Relaxed surfaces of Sc2Ru3Si (P63/mmc)

Miller indices refer to the conventional cell with roughly a = 5.2 Å, c = 8.0 Å. A slab's termination, or an adsorbate's site, needn't be the most stable one. Unless it was free, the lattice is the bulk crystal's, which may come from another functional.

A (0001) slab with N added as an adsorbate (1 N, 12 Ru, 8 Sc and 4 Si atoms), relaxed in RPBE with the first 15 atoms held:
25
Lattice="5.3564 0 0 0 9.2776 0 0 0 22.7709" pbc="T T F"
Si 0 0.096 6.338
Sc 2.678 1.417 6.737
Sc 0 6.438 6.778
Ru 0 1.735 8.098
Ru 1.421 8.433 8.088
Ru 3.936 8.433 8.088
Ru 1.339 3.917 8.201
Ru 4.017 3.917 8.201
Ru 2.678 6.159 8.209
Sc 2.678 1.539 9.649
Sc 0 6.178 9.656
Si 0 0.042 9.942
Si 2.678 4.597 10.329
Sc 0 3.1 10.622
Sc 2.678 7.738 10.615
Ru 1.253 0.828 12.037
Ru 4.104 0.828 12.037
Ru 0 7.78 12.012
Ru 1.303 5.602 12.158
Ru 4.054 5.602 12.158
Ru 2.678 3.03 12.414
N 2.678 1.154 13.342
Sc 2.678 8.194 13.5
Sc 0 3.683 13.588
Si 2.678 4.866 13.995

A (0001) slab with N added as an adsorbate (1 N, 12 Ru, 8 Sc and 4 Si atoms), relaxed in RPBE with the first 15 atoms held:
25
Lattice="5.3564 0 0 0 9.2776 0 0 0 22.7709" pbc="T T F"
Si 0 0.096 6.338
Sc 2.678 1.417 6.737
Sc 0 6.438 6.778
Ru 0 1.735 8.098
Ru 1.421 8.433 8.088
Ru 3.936 8.433 8.088
Ru 1.339 3.917 8.201
Ru 4.017 3.917 8.201
Ru 2.678 6.159 8.209
Sc 2.678 1.539 9.649
Sc 0 6.178 9.656
Si 0 0.042 9.942
Si 2.678 4.597 10.329
Sc 0 3.1 10.622
Sc 2.678 7.738 10.615
Ru 4.036 0.878 12.021
Ru 0.142 7.744 12.006
Ru 4.1 5.542 12.148
Ru 1.321 0.849 12.204
Ru 2.679 2.979 12.188
Ru 1.36 5.57 12.176
N 5.203 9.207 13.309
Sc 3.323 8.027 13.536
Sc 0.033 3.538 13.571
Si 2.743 4.65 13.951

A (0001) slab (12 Ru, 8 Sc and 4 Si atoms), relaxed in RPBE with the first 15 atoms held:
24
Lattice="5.3564 0 0 0 9.2776 0 0 0 22.7709" pbc="T T F"
Si 0 0.096 6.338
Sc 2.678 1.417 6.737
Sc 0 6.438 6.778
Ru 0 1.735 8.098
Ru 1.421 8.433 8.088
Ru 3.936 8.433 8.088
Ru 1.339 3.917 8.201
Ru 4.017 3.917 8.201
Ru 2.678 6.159 8.209
Sc 2.678 1.539 9.649
Sc 0 6.178 9.656
Si 0 0.042 9.942
Si 2.678 4.597 10.329
Sc 0 3.1 10.622
Sc 2.678 7.738 10.615
Ru 1.33 0.729 12.068
Ru 4.026 0.729 12.068
Ru 0 7.755 12.062
Ru 2.678 2.903 12.171
Ru 1.255 5.478 12.182
Ru 4.102 5.478 12.182
Sc 0 3.232 13.533
Sc 2.678 7.472 13.494
Si 2.678 4.542 13.931
